Relaxed point defects in LuInO3 (P63cm)

Each is one defect in a periodic cell, named by the atoms that it adds and removes. Nearby atoms may have rearranged, and its site needn't be the most stable one. Unless it was free, the lattice is the bulk crystal's, which may come from another functional.

O in place of one In atom (In17Lu18O55, charge -1), loosely relaxed in r2SCAN:
90
Lattice="9.3028 5.3709 0 0 10.7419 0 0 0 12.1894" pbc="T T T"
Lu 0.034 0.026 0.099
Lu 3.088 5.406 0.087
Lu 6.177 10.753 0.064
Lu 3.043 9.058 0.448
Lu 6.181 3.58 0.524
Lu 6.177 7.164 0.524
Lu 9.284 8.969 0.505
Lu 9.28 12.558 0.517
Lu 3.052 1.785 0.601
O 1.905 10.745 1.048
O 2.076 3.847 1.22
O 8.339 7.022 1.225
O 5.297 12.361 1.229
O 8.344 14.492 1.223
O 4.963 5.381 1.268
O 2.214 7.128 1.337
O 5.169 9.123 1.298
O 8.065 10.747 1.251
O 3.147 1.977 2.847
O 6.2 7.168 2.98
O 9.276 8.954 2.981
O 9.264 12.531 2.967
O 6.196 14.314 2.974
In 2.052 3.592 3.343
In 8.313 7.118 3.346
O 3 9.141 3.286
In 5.101 12.515 3.342
In 8.276 14.364 3.347
In 5.157 5.363 3.364
In 1.998 7.214 3.412
In 5.164 8.964 3.382
In 8.242 10.736 3.355
O 3.077 5.418 3.808
O 6.188 10.745 3.826
O 9.19 5.359 3.883
O 2.764 10.525 3.883
O 2.347 10.499 5.27
O 1.975 3.416 5.448
O 5.363 5.349 5.445
O 8.476 10.73 5.441
O 5.061 12.696 5.445
O 1.964 7.291 5.481
O 8.152 7.365 5.458
O 5.076 8.737 5.455
O 8.151 14.077 5.456
Lu 9.266 16.079 6.077
Lu 3.092 5.344 6.157
Lu 6.194 10.732 6.159
Lu 3.137 1.837 6.595
Lu 6.228 7.14 6.598
Lu 9.3 8.934 6.585
Lu 9.288 12.513 6.599
Lu 6.208 14.299 6.592
Lu 3.144 8.846 6.652
O 0.995 1.557 7.286
O 7.44 5.343 7.337
O 0.986 9.137 7.312
O 4.278 10.724 7.314
O 4.035 3.718 7.362
O 1.222 5.352 7.357
O 4.055 6.947 7.372
O 7.13 9.117 7.354
O 7.119 12.343 7.356
O 0.003 3.557 9.017
O 6.197 3.577 9.042
O 6.22 7.153 9.03
O 3.115 12.532 9.032
O 9.3 12.539 9.001
O 3.122 8.931 9.051
In 1.047 1.774 9.422
In 1.039 8.953 9.42
In 4.151 10.741 9.425
In 4.135 3.577 9.486
In 1.026 5.368 9.451
In 7.24 5.361 9.456
In 4.156 7.139 9.475
In 7.241 8.945 9.455
In 7.241 12.535 9.453
O 3.089 5.367 9.904
O 0.007 10.739 9.899
O 6.219 10.744 9.868
O 1.107 2.043 11.485
O 0.802 5.436 11.516
O 6.966 5.386 11.511
O 4.239 7.346 11.526
O 1.113 8.704 11.474
O 7.289 8.788 11.53
O 3.989 10.77 11.484
O 7.335 12.711 11.519
O 4.218 3.438 11.554

O in place of one In atom (In17Lu18O55, charge -3), loosely relaxed in r2SCAN:
90
Lattice="9.3028 5.3709 0 0 10.7419 0 0 0 12.1894" pbc="T T T"
Lu 6.193 10.758 0.04
Lu 3.065 5.369 0.063
Lu 0.046 10.735 0.085
Lu 6.176 3.581 0.522
Lu 6.187 7.186 0.527
Lu 3.074 8.967 0.544
Lu 9.29 8.952 0.494
Lu 9.273 12.533 0.479
Lu 3.06 12.476 0.607
O 1.903 10.711 1.039
O 2.091 3.783 1.218
O 2.034 6.909 1.184
O 8.355 7.005 1.222
O 5.362 9.159 1.227
O 8.082 10.743 1.24
O 5.31 12.361 1.242
O 8.335 14.48 1.222
O 4.95 5.382 1.25
O 3.277 8.598 2.681
O 3.132 1.907 2.849
O 6.179 3.583 2.974
O 6.213 7.18 2.961
O 9.285 8.954 2.976
O 9.263 12.541 2.97
In 2.036 7.173 3.332
In 8.249 10.744 3.345
In 8.271 14.359 3.347
In 2.062 3.54 3.359
In 5.158 5.399 3.353
In 8.292 7.13 3.351
In 5.116 9.001 3.367
In 5.082 12.521 3.367
O 3.086 5.361 3.792
O 6.196 10.773 3.815
O 9.136 5.367 3.886
O 2.891 10.113 4.657
O 5.371 5.384 5.44
O 1.939 7.282 5.432
O 5.175 8.726 5.449
O 8.47 10.741 5.43
O 1.973 3.454 5.47
O 8.16 7.394 5.462
O 5.054 12.748 5.465
O 8.132 14.094 5.451
O 2.157 10.97 5.629
Lu 3.092 5.402 6.138
Lu 9.267 5.382 6.083
Lu 6.189 10.74 6.143
Lu 3.103 8.979 6.485
Lu 3.129 1.88 6.65
Lu 6.212 3.592 6.594
Lu 6.215 7.174 6.603
Lu 9.3 8.956 6.598
Lu 9.293 12.537 6.584
O 1.225 5.381 7.348
O 4.027 7.027 7.346
O 0.929 9.103 7.31
O 4.343 10.755 7.345
O 7.122 12.359 7.345
O 0.927 1.647 7.356
O 4.055 3.819 7.389
O 7.425 5.369 7.358
O 7.143 9.146 7.361
O 3.113 1.815 9.044
O 6.205 3.584 9.041
O 6.193 7.17 9.033
O 9.301 8.958 9.021
O 9.289 12.538 9.008
O 3.092 8.981 9.071
In 1.035 1.799 9.449
In 1.023 5.381 9.43
In 1.027 8.961 9.413
In 7.242 8.953 9.446
In 4.14 10.751 9.447
In 7.234 12.535 9.436
In 4.144 3.602 9.488
In 7.232 5.381 9.46
In 4.12 7.192 9.451
O -0.001 0.007 9.894
O 3.086 5.392 9.895
O 6.22 10.744 9.863
O 1.115 2.023 11.497
O 4.231 3.409 11.54
O 0.747 5.355 11.466
O 6.967 5.376 11.509
O 4.241 7.338 11.523
O 1.093 8.702 11.468
O 7.34 8.757 11.497
O 4.001 10.756 11.509
O 7.314 12.734 11.494

O in place of one In atom (In17Lu18O55, charge -2, atomic moments summing to 0.9 μB), loosely relaxed in r2SCAN:
90
Lattice="9.3028 5.3709 0 0 10.7419 0 0 0 12.1894" pbc="T T T"
Lu 6.187 10.743 0.037
Lu 3.074 5.37 0.067
Lu 0.038 10.738 0.069
Lu 6.189 7.166 0.52
Lu 9.285 8.954 0.488
Lu 9.281 12.534 0.482
Lu 6.182 14.309 0.525
Lu 3.062 8.993 0.571
Lu 3.058 12.488 0.599
O 1.89 10.732 1.032
O 2.082 3.792 1.217
O 2.083 6.957 1.206
O 8.355 7.006 1.221
O 5.315 9.132 1.233
O 8.075 10.741 1.243
O 5.306 12.346 1.236
O 8.344 14.475 1.222
O 4.959 5.369 1.26
O 3.139 1.915 2.842
O 3.166 8.794 2.82
O 6.214 7.16 2.967
O 9.281 8.951 2.986
O 9.28 12.528 2.977
O 6.192 14.302 2.98
In 8.304 7.121 3.345
In 2.056 7.179 3.333
In 8.241 10.74 3.348
In 8.282 14.345 3.346
In 2.06 3.543 3.353
In 5.167 5.368 3.36
In 5.124 8.957 3.351
In 5.087 12.503 3.361
O 3.087 5.369 3.795
O 6.183 10.742 3.825
O 9.137 5.355 3.906
O 3.113 10.273 4.786
O 2.149 11.088 5.342
O 5.366 5.372 5.447
O 1.96 7.311 5.441
O 8.459 10.747 5.438
O 1.968 3.464 5.468
O 8.153 7.387 5.463
O 5.121 8.715 5.452
O 5.048 12.739 5.466
O 8.136 14.094 5.463
Lu 3.088 5.384 6.131
Lu 9.225 5.377 6.104
Lu 6.163 10.739 6.147
Lu 6.221 7.163 6.598
Lu 3.137 8.851 6.603
Lu 9.288 8.963 6.592
Lu 9.284 12.534 6.583
Lu 6.207 14.318 6.595
Lu 3.132 1.923 6.655
O 0.957 1.62 7.322
O 1.224 5.386 7.343
O 0.985 9.148 7.285
O 4.248 10.744 7.311
O 7.109 12.345 7.347
O 4.041 3.801 7.387
O 7.424 5.361 7.353
O 4.036 6.987 7.369
O 7.119 9.142 7.354
O 3.112 1.817 9.039
O 6.201 3.581 9.033
O 6.203 7.16 9.028
O 3.109 8.942 9.041
O 9.298 8.956 8.998
O 9.293 12.558 8.982
In 1.032 1.799 9.433
In 1.019 5.386 9.429
In 1.036 8.964 9.413
In 7.237 8.953 9.442
In 4.123 10.746 9.439
In 7.235 12.534 9.439
In 4.146 3.596 9.498
In 7.232 5.371 9.463
In 4.142 7.163 9.486
O 6.201 10.744 9.843
O 0.002 0.005 9.871
O 3.082 5.379 9.895
O 1.105 2.033 11.481
O 4.233 3.411 11.547
O 0.759 5.376 11.471
O 6.971 5.368 11.51
O 4.241 7.329 11.539
O 1.102 8.706 11.466
O 7.326 8.764 11.495
O 3.989 10.743 11.499
O 7.323 12.716 11.495

Lu in place of one O atom (In18Lu19O53, charge +1), loosely relaxed in r2SCAN:
90
Lattice="9.3028 5.3709 0 0 10.7419 0 0 0 12.1894" pbc="T T T"
Lu 0.033 10.689 0.026
Lu 3.124 5.381 0.121
Lu 6.185 3.588 0.508
Lu 0.003 7.229 0.506
Lu 6.198 7.167 0.485
Lu 3.142 8.946 0.543
Lu 3.118 12.514 0.539
O 8.138 10.686 0.917
O 8.432 7.109 0.991
O 1.989 3.72 1.153
O 5.295 12.358 1.238
O 8.341 14.526 1.249
O 4.972 5.373 1.254
O 2.185 7.043 1.277
O 5.302 9.149 1.256
O 1.896 10.699 1.271
O 6.354 7.1 2.858
O 9.248 12.459 2.876
O 6.181 3.602 2.976
In 8.579 6.927 3.019
In 8.21 10.597 2.951
O 3.126 12.538 2.966
O 3.21 8.875 3.065
In 1.768 3.403 3.227
In 5.139 5.397 3.346
In 2.042 7.08 3.351
In 5.324 8.921 3.355
In 2.165 10.683 3.371
In 5.158 12.563 3.359
In 8.229 14.208 3.368
O 3.006 5.185 3.748
O 0.1 10.498 3.764
O 6.214 10.83 3.836
Lu 8.738 8.866 5.005
O 7.947 6.965 5.199
O 5.279 5.368 5.431
O 1.94 7.334 5.412
O 5.238 8.797 5.461
O 2.26 10.797 5.461
O 5.023 12.727 5.472
O 8.12 14.139 5.467
O 1.57 3.552 5.568
O 8.546 10.753 5.826
Lu 3.095 5.414 6.099
Lu 9.266 16.073 6.105
Lu 6.207 10.841 6.154
Lu 6.137 3.6 6.613
Lu 6.186 7.075 6.591
Lu 3.133 8.95 6.556
Lu 3.104 12.503 6.601
Lu 9.279 12.634 6.646
O 3.897 3.756 7.328
O 4.051 7.02 7.311
O 7.478 8.94 7.279
O 0.996 9.177 7.33
O 4.346 10.73 7.325
O 0.848 1.717 7.411
Lu 0.36 3.857 7.426
O 7.423 5.329 7.362
O 7.077 12.441 7.375
O 1.432 5.649 7.586
O 6.089 3.627 9.024
O 6.199 7.17 8.98
O 3.117 8.949 9.012
O 3.117 12.496 8.984
O 9.215 12.665 9.053
In 4.165 7.186 9.446
In 7.213 8.942 9.386
In 1.06 9.008 9.429
In 4.145 10.724 9.439
In 1.084 1.674 9.476
In 4.057 3.582 9.462
In 7.187 5.366 9.455
In 7.16 12.611 9.459
O 0.135 3.711 9.586
In 1.149 5.72 9.625
O 6.22 10.744 9.798
O 9.252 5.346 9.893
O 3.19 5.41 9.968
O 7.214 8.741 11.415
O 1.252 1.837 11.485
O 4.199 3.383 11.543
O 7 5.36 11.514
O 4.247 7.374 11.531
O 1.173 8.77 11.5
O 3.93 10.743 11.505
O 7.31 12.762 11.506
O 0.946 5.546 11.592
Lu 0.021 3.59 12.176
Lu 6.163 10.752 12.177

Lu in place of one O atom (In18Lu19O53, charge +3), loosely relaxed in r2SCAN:
90
Lattice="9.3028 5.3709 0 0 10.7419 0 0 0 12.1894" pbc="T T T"
Lu 3.125 5.336 0.06
Lu 6.19 10.787 0.074
Lu 3.185 1.923 0.543
Lu 0.006 3.561 0.538
Lu 6.203 7.157 0.548
Lu 6.167 3.594 0.558
O 2.06 7.121 1.155
O 5.195 9.096 1.158
O 8.167 10.85 1.168
O 2.135 3.794 1.276
O 4.964 5.39 1.297
O 8.335 7.006 1.266
O 5.297 12.38 1.286
O 8.312 14.566 1.311
Lu 1.029 8.951 1.817
O 9.242 8.967 2.931
O 3.226 2.014 2.956
O 6.101 3.586 2.966
O 6.201 7.207 2.957
O 0.08 7.337 3.098
O 2.971 8.91 3.052
In 5.105 8.985 3.266
In 8.295 10.816 3.277
In 2.108 11.023 3.311
In 1.988 3.59 3.401
In 5.193 5.415 3.401
In 2.202 6.962 3.364
In 8.271 7.131 3.376
In 5.196 12.509 3.428
In 8.031 14.315 3.546
O 6.234 10.72 3.729
O 9.234 15.995 3.766
O 3.159 5.255 3.85
O 5.113 8.793 5.346
O 1.999 7.254 5.393
O 8.215 7.306 5.444
O 8.482 10.735 5.355
O 2.253 10.841 5.375
O 1.946 3.424 5.488
O 5.373 5.371 5.479
O 5.133 12.653 5.524
O 8.13 14.155 5.565
Lu 6.233 10.71 6.149
Lu 0.008 0.01 6.171
Lu 3.109 5.357 6.202
Lu 3.113 8.963 6.303
Lu 0.03 7.133 6.417
Lu 3.092 1.791 6.622
Lu 6.223 7.185 6.579
Lu 9.297 8.935 6.606
Lu 6.188 3.579 6.666
O 7.426 5.383 7.337
O 3.987 7.133 7.313
O 7.158 9.116 7.341
O 0.952 1.608 7.374
O 4.023 3.752 7.375
O 1.161 5.464 7.365
O 1.057 9.019 7.355
O 4.262 10.609 7.361
O 7.297 12.304 7.399
O 0.012 3.568 9.049
O 6.198 7.177 8.998
O 6.192 14.302 9.04
O 3.121 12.53 9.06
In 1.061 5.348 9.407
In 7.183 5.378 9.398
In 4.144 7.11 9.361
In 1.063 9.02 9.417
In 4.159 10.757 9.427
In 7.234 12.522 9.435
In 1.063 1.807 9.467
In 4.14 3.569 9.472
In 7.244 8.945 9.457
O 9.273 5.372 9.83
O 0.072 7.23 9.8
O 3.106 8.926 9.796
O 3.109 5.356 9.87
O 6.204 10.73 9.917
O 0.9 5.204 11.484
O 6.984 5.38 11.486
O 4.37 7.146 11.46
O 7.357 8.76 11.541
O 7.193 12.751 11.51
O 1.154 1.878 11.59
O 4.222 3.445 11.568
O 3.956 10.902 11.556
O 1.149 9.144 11.88
Lu 9.065 5.554 12.07
Lu 3.383 8.886 12.109
Lu 9.221 12.35 12.141

Lu in place of one O atom (In18Lu19O53, charge +5), loosely relaxed in r2SCAN:
90
Lattice="9.3028 5.3709 0 0 10.7419 0 0 0 12.1894" pbc="T T T"
Lu 3.119 5.343 0.063
Lu 6.189 10.775 0.067
Lu 3.195 1.938 0.432
Lu 0.003 3.563 0.538
Lu 6.15 3.587 0.545
Lu 6.196 7.159 0.563
O 2.101 7.188 1.143
O 5.198 9.078 1.178
O 8.138 10.821 1.181
O 8.304 14.518 1.211
O 2.187 3.761 1.286
O 4.957 5.389 1.312
O 8.325 7 1.257
O 5.256 12.404 1.282
Lu 1.022 9.016 1.778
O 3.022 12.422 2.8
O 9.272 8.961 2.931
O 2.953 9.143 2.884
O 6.135 3.575 2.987
O 6.23 7.196 2.999
O 0.096 7.371 3.016
O 0.276 10.616 3.202
In 2.205 7.047 3.345
In 5.155 8.988 3.273
In 8.303 10.815 3.269
In 2.032 3.53 3.363
In 5.176 5.407 3.388
In 8.326 7.12 3.353
In 5.132 12.51 3.367
In 8.091 14.376 3.495
O 6.229 10.748 3.729
O 3.105 5.29 3.81
In 2.248 10.876 3.823
O 5.007 8.817 5.343
O 8.499 10.759 5.327
O 1.992 3.336 5.434
O 5.343 5.354 5.449
O 8.298 7.138 5.406
O 2.04 7.368 5.36
O 5.019 12.644 5.449
O 8.218 14.302 5.499
O 2.145 10.737 5.762
Lu 6.223 10.72 6.133
Lu 3.113 5.341 6.164
Lu 0.041 7.159 6.385
Lu 9.284 5.367 6.486
Lu 6.208 7.164 6.538
Lu 0.009 3.583 6.579
Lu 6.169 3.578 6.618
Lu 3.134 8.894 6.565
Lu 3.102 1.814 6.745
O 1.164 5.474 7.326
O 4.021 7.037 7.325
O 7.179 9.084 7.259
O 7.297 12.363 7.334
O 4.028 3.755 7.363
O 7.318 5.369 7.355
O 4.325 10.643 7.406
O 0.938 1.703 7.451
O 1.002 8.927 7.5
O 6.203 7.205 8.971
O 6.179 14.281 9.019
O 3.106 1.796 9.127
O 0.001 3.628 9.057
In 1.054 5.392 9.402
In 7.11 5.377 9.413
In 4.168 7.08 9.377
In 7.244 8.953 9.434
In 7.241 12.526 9.407
In 1.035 1.867 9.529
In 4.14 3.59 9.461
In 4.177 10.767 9.464
In 1.053 9.033 9.56
O 3.132 8.91 9.731
O 9.217 5.41 9.777
O 3.09 5.356 9.869
O 0.056 7.235 9.871
O 6.228 10.733 9.897
O 4.227 3.467 11.547
O 0.911 5.202 11.512
O 6.908 5.382 11.478
O 4.388 7.117 11.459
O 7.354 8.753 11.538
O 7.157 12.72 11.508
O 1.137 1.855 11.632
O 3.97 10.875 11.577
O 1.221 9.316 11.874
Lu 8.963 5.569 12.019
Lu 3.417 8.844 12.108
Lu 9.166 12.312 12.184

Lu in place of one O atom (In18Lu19O53, charge -1), loosely relaxed in r2SCAN:
90
Lattice="9.3028 5.3709 0 0 10.7419 0 0 0 12.1894" pbc="T T T"
Lu 0.011 0.009 0.041
Lu 6.273 10.772 0.032
Lu 3.121 5.353 0.117
Lu 3.242 8.936 0.339
Lu 3.189 12.493 0.315
Lu 6.287 7.078 0.484
Lu 6.249 14.339 0.538
Lu 0.069 3.547 0.574
Lu 0.046 7.152 0.615
O 5.352 9.078 1.022
O 2.012 10.737 1.005
O 4.953 5.27 1.226
O 8.101 10.719 1.23
O 5.256 12.387 1.235
O 2.346 3.607 1.292
O 8.508 6.97 1.28
O 2.255 7.082 1.295
O 8.435 14.531 1.329
O 6.295 6.845 2.746
In 1.578 10.242 2.937
O 0.19 3.605 2.956
O 6.249 3.666 3.017
O 9.262 12.407 3.027
In 5.856 8.915 3.061
O 3.739 8.905 3.185
O 3.062 12.215 3.254
In 5.159 12.741 3.301
In 2.178 3.458 3.394
In 5.054 5.392 3.354
In 8.234 7.327 3.43
In 2.095 7.385 3.407
In 8.204 10.617 3.386
In 8.332 14.295 3.445
O 3.001 5.413 3.816
O 9.112 5.53 3.965
O 6.109 11.055 3.962
Lu 3.906 10.554 4.576
O 5.332 5.421 5.444
O 1.966 3.429 5.502
O 8.469 10.762 5.518
O 8.116 14.131 5.502
O 1.966 7.355 5.554
O 8.118 7.424 5.561
O 4.81 12.479 5.604
O 4.89 9.166 5.896
O 2.347 10.712 5.913
Lu 3.069 5.397 6.147
Lu 9.256 5.421 6.206
Lu 6.419 10.81 6.307
Lu 6.184 3.654 6.638
Lu 6.18 7.244 6.646
Lu 9.282 8.989 6.673
Lu 9.282 12.542 6.658
Lu 2.948 1.981 6.786
Lu 2.925 8.772 6.904
O 0.825 1.674 7.409
O 4.057 3.824 7.37
O 1.237 5.4 7.405
O 7.361 5.41 7.351
O 4.052 6.928 7.403
O 7.185 9.147 7.44
O 7.144 12.473 7.412
O 0.782 9.111 7.454
O 3.046 1.876 9.068
O 0.032 3.618 9.087
O 6.221 3.627 9.052
O 6.218 7.183 9.064
O 9.294 12.499 9.098
O 3.028 8.847 9.157
In 4.312 10.749 9.193
In 1.01 1.814 9.497
In 4.154 3.603 9.463
In 1.043 5.38 9.53
In 7.24 5.403 9.463
In 4.158 7.111 9.491
In 0.975 8.932 9.541
In 7.289 8.941 9.531
In 7.257 12.601 9.534
O 3.099 5.352 9.943
O 9.289 5.389 9.917
O 6.454 10.766 10.008
O 4.044 10.74 11.342
O 1.176 2.005 11.527
O 4.337 3.394 11.494
O 7.069 5.332 11.535
O 4.302 7.238 11.535
O 0.89 5.366 11.622
O 7.486 8.64 11.553
O 1.131 8.729 11.571
O 7.419 12.8 11.599

Lu in place of one O atom (In18Lu19O53, charge -3), loosely relaxed in r2SCAN:
90
Lattice="9.3028 5.3709 0 0 10.7419 0 0 0 12.1894" pbc="T T T"
Lu 0.022 0.012 0.023
Lu 3.136 5.404 0.108
Lu 6.24 10.648 0.096
Lu 3.257 12.572 0.344
Lu 3.178 9.01 0.402
Lu 6.295 3.684 0.52
Lu 0.078 3.623 0.596
Lu 6.3 7.145 0.564
Lu 0.093 7.224 0.597
O 1.998 10.825 0.95
O 5.393 12.423 1.011
O 4.978 5.439 1.206
O 8.556 7.001 1.245
O 2.303 7.115 1.233
O 8.118 10.82 1.169
O 2.279 3.671 1.262
O 5.249 9.063 1.26
O 8.498 14.563 1.315
O 6.243 3.836 2.861
O 6.504 6.975 2.852
In 1.591 11.264 2.924
O 0.264 7.173 2.998
O 9.253 9.181 2.981
In 5.833 12.502 3.096
O 2.782 9.501 3.185
O 3.715 12.457 3.164
In 5 8.386 3.326
In 2.068 3.307 3.393
In 5.057 5.448 3.359
In 8.449 7.249 3.428
In 2.34 7.279 3.395
In 8.138 10.917 3.373
In 8.27 14.183 3.428
O 2.978 5.171 3.832
O 6.025 10.148 3.947
O 9.138 15.972 3.992
Lu 3.937 10.758 4.55
O 5.34 5.326 5.471
O 1.931 7.281 5.543
O 8.101 7.37 5.505
O 8.448 10.714 5.522
O 8.087 14.048 5.544
O 1.931 3.356 5.577
O 4.902 12.316 5.82
O 4.78 9.12 5.905
O 2.341 10.744 5.914
Lu 3.051 5.321 6.12
Lu 9.241 5.338 6.199
Lu 6.399 10.658 6.302
Lu 6.155 7.118 6.65
Lu 6.16 14.252 6.631
Lu 9.274 8.937 6.663
Lu 9.262 12.483 6.655
Lu 2.933 1.94 6.841
Lu 2.889 8.728 6.823
O 0.784 1.621 7.444
O 4.036 3.79 7.38
O 1.224 5.329 7.405
O 7.351 5.356 7.355
O 4.028 6.881 7.397
O 7.164 9.025 7.441
O 0.756 9.082 7.429
O 7.163 12.343 7.453
O 6.199 3.586 9.031
O 3.049 1.856 9.102
O 0.038 7.113 9.07
O 6.209 7.141 9.062
O 3.015 8.879 9.072
O 9.29 8.978 9.104
In 4.347 10.732 9.231
In 0.996 1.809 9.511
In 4.142 3.614 9.467
In 1.048 5.355 9.52
In 7.223 5.356 9.465
In 4.142 7.159 9.482
In 0.98 8.927 9.514
In 7.249 8.914 9.548
In 7.292 12.581 9.54
O 3.108 5.384 9.934
O 9.28 5.372 9.907
O 6.52 10.764 10.099
O 4.057 10.73 11.371
O 1.197 2.08 11.509
O 4.333 3.495 11.504
O 7.073 5.43 11.532
O 4.327 7.365 11.509
O 1.188 8.778 11.539
O 7.575 13.04 11.507
O 0.902 5.406 11.597
O 7.422 8.687 11.604

Lu in place of one O atom (In18Lu19O53, charge +2, atomic moments summing to 0.7 μB), loosely relaxed in r2SCAN:
90
Lattice="9.3028 5.3709 0 0 10.7419 0 0 0 12.1894" pbc="T T T"
Lu 0.034 3.565 0.003
Lu 3.111 5.389 0.093
Lu 0.02 10.676 0.066
Lu 6.161 3.579 0.496
Lu 6.198 7.163 0.469
Lu 3.152 8.936 0.529
Lu 9.293 12.582 0.507
Lu 3.108 12.503 0.551
O 8.143 10.637 1.034
O 8.416 7.099 1.055
O 1.987 3.727 1.155
O 4.961 5.361 1.243
O 5.315 9.111 1.248
O 5.265 12.364 1.243
O 8.304 14.512 1.233
O 2.185 7.037 1.259
O 1.916 10.67 1.275
O 6.281 7.074 2.901
O 9.244 12.487 2.859
O 3.023 1.861 3.016
O 6.183 3.601 3.011
In 8.446 7.117 3.108
O 3.208 8.88 3.082
In 8.123 10.68 3.09
In 1.698 3.512 3.23
In 5.107 5.372 3.336
In 2.033 7.108 3.321
In 5.073 12.615 3.342
In 8.258 14.285 3.336
In 5.299 8.906 3.36
In 2.143 10.69 3.354
O 2.999 5.217 3.74
O 0.069 10.647 3.725
O 6.067 10.848 3.757
O 7.989 7.011 5.252
O 8.305 11.083 5.273
O 1.953 7.337 5.385
Lu 8.666 8.995 5.358
O 2.299 10.722 5.443
O 8.145 14.204 5.433
O 1.473 3.658 5.48
O 5.25 5.306 5.47
O 5.407 8.804 5.5
O 5.011 12.765 5.501
Lu 3.063 5.475 6.049
Lu 0.008 10.705 6.098
Lu 6.176 10.909 6.074
Lu 6.27 14.337 6.54
Lu 6.179 7.01 6.555
Lu 3.111 8.9 6.584
Lu 3.195 12.304 6.642
Lu 9.251 12.61 6.604
O 4.057 6.984 7.292
O 0.993 9.12 7.313
O 7.966 9.157 7.33
O 4.389 10.651 7.338
O 7.101 12.429 7.343
O 0.997 1.5 7.438
O 3.321 3.708 7.435
O 7.455 5.319 7.351
O 1.309 5.734 7.513
Lu 1.094 3.644 7.609
O 5.989 3.646 8.901
O 6.261 7.269 8.88
O 3.108 8.909 9.003
O 3.179 12.397 9.057
O 9.143 12.692 9.061
In 7.419 8.977 9.334
In 7.145 5.385 9.428
In 4.214 7.172 9.432
In 1.043 8.979 9.43
In 7.095 12.631 9.445
In 3.999 3.562 9.493
In 4.21 10.627 9.476
In 1.141 1.513 9.556
In 1.073 5.757 9.609
O 0.33 3.611 9.672
O 6.28 10.712 9.778
O 3.135 5.433 9.923
O 9.195 16.028 9.916
O 7.259 8.732 11.378
O 4.171 3.391 11.549
O 6.95 5.357 11.476
O 4.263 7.354 11.505
O 1.171 8.764 11.508
O 3.964 10.716 11.53
O 7.279 12.736 11.503
O 1.239 1.765 11.554
O 0.899 5.546 11.586
Lu 6.184 10.725 12.187

Lu in place of one O atom (In18Lu19O53, charge +4, atomic moments summing to 0.6 μB), loosely relaxed in r2SCAN:
90
Lattice="9.3028 5.3709 0 0 10.7419 0 0 0 12.1894" pbc="T T T"
Lu 3.111 5.345 0.059
Lu 6.189 10.78 0.065
Lu 3.19 1.936 0.449
Lu 0.001 3.559 0.541
Lu 6.148 3.586 0.547
Lu 6.195 7.159 0.562
O 2.054 7.18 1.094
O 5.219 9.084 1.167
O 8.139 10.816 1.174
O 8.3 14.517 1.197
O 2.17 3.773 1.28
O 4.95 5.393 1.308
O 8.326 7.001 1.254
O 5.265 12.398 1.278
Lu 1.009 9.021 1.778
O 3.04 12.475 2.811
O 9.263 8.958 2.939
O 2.967 9.096 2.85
O 6.12 3.577 2.986
O 6.235 7.197 2.997
O 0.09 7.364 3.029
O 0.248 10.595 3.247
In 2.213 7.039 3.338
In 5.154 8.985 3.274
In 8.304 10.818 3.273
In 2.023 3.535 3.371
In 5.173 5.413 3.39
In 8.33 7.106 3.356
In 5.131 12.508 3.376
In 8.074 14.366 3.507
O 6.233 10.746 3.736
O 3.108 5.279 3.822
In 2.264 10.866 3.766
O 8.498 10.75 5.342
O 8.29 7.154 5.418
O 2.036 7.358 5.368
O 5.024 8.811 5.355
O 1.986 3.35 5.455
O 5.346 5.357 5.459
O 5.042 12.646 5.473
O 8.206 14.285 5.518
O 2.158 10.743 5.724
Lu 6.227 10.719 6.137
Lu 3.112 5.343 6.168
Lu 0.042 7.156 6.387
Lu 9.289 5.367 6.455
Lu 6.21 7.166 6.546
Lu 3.133 8.896 6.548
Lu 0.009 3.58 6.585
Lu 6.17 3.578 6.629
Lu 3.103 1.813 6.732
O 1.166 5.478 7.33
O 4.016 7.044 7.331
O 7.176 9.086 7.269
O 7.299 12.356 7.344
O 0.941 1.688 7.443
O 4.026 3.758 7.367
O 7.332 5.372 7.356
O 4.322 10.639 7.404
O 1.008 8.938 7.491
O 0.005 3.623 9.042
O 6.199 7.202 8.971
O 6.179 14.283 9.019
O 3.109 1.796 9.115
In 1.054 5.39 9.399
In 7.114 5.378 9.413
In 4.165 7.088 9.384
In 7.248 8.951 9.435
In 7.244 12.527 9.412
In 1.038 1.863 9.522
In 4.138 3.589 9.464
In 4.176 10.767 9.463
In 1.058 9.04 9.555
O 3.134 8.914 9.745
O 9.216 5.414 9.779
O 3.092 5.359 9.87
O 0.062 7.239 9.869
O 6.229 10.731 9.898
O 4.221 3.463 11.549
O 0.9 5.186 11.497
O 6.904 5.382 11.477
O 4.383 7.124 11.467
O 7.364 8.739 11.529
O 7.159 12.725 11.507
O 1.141 1.864 11.625
O 3.972 10.884 11.575
O 1.231 9.348 11.876
Lu 8.969 5.575 12.015
Lu 3.415 8.856 12.124
Lu 9.175 12.301 12.181
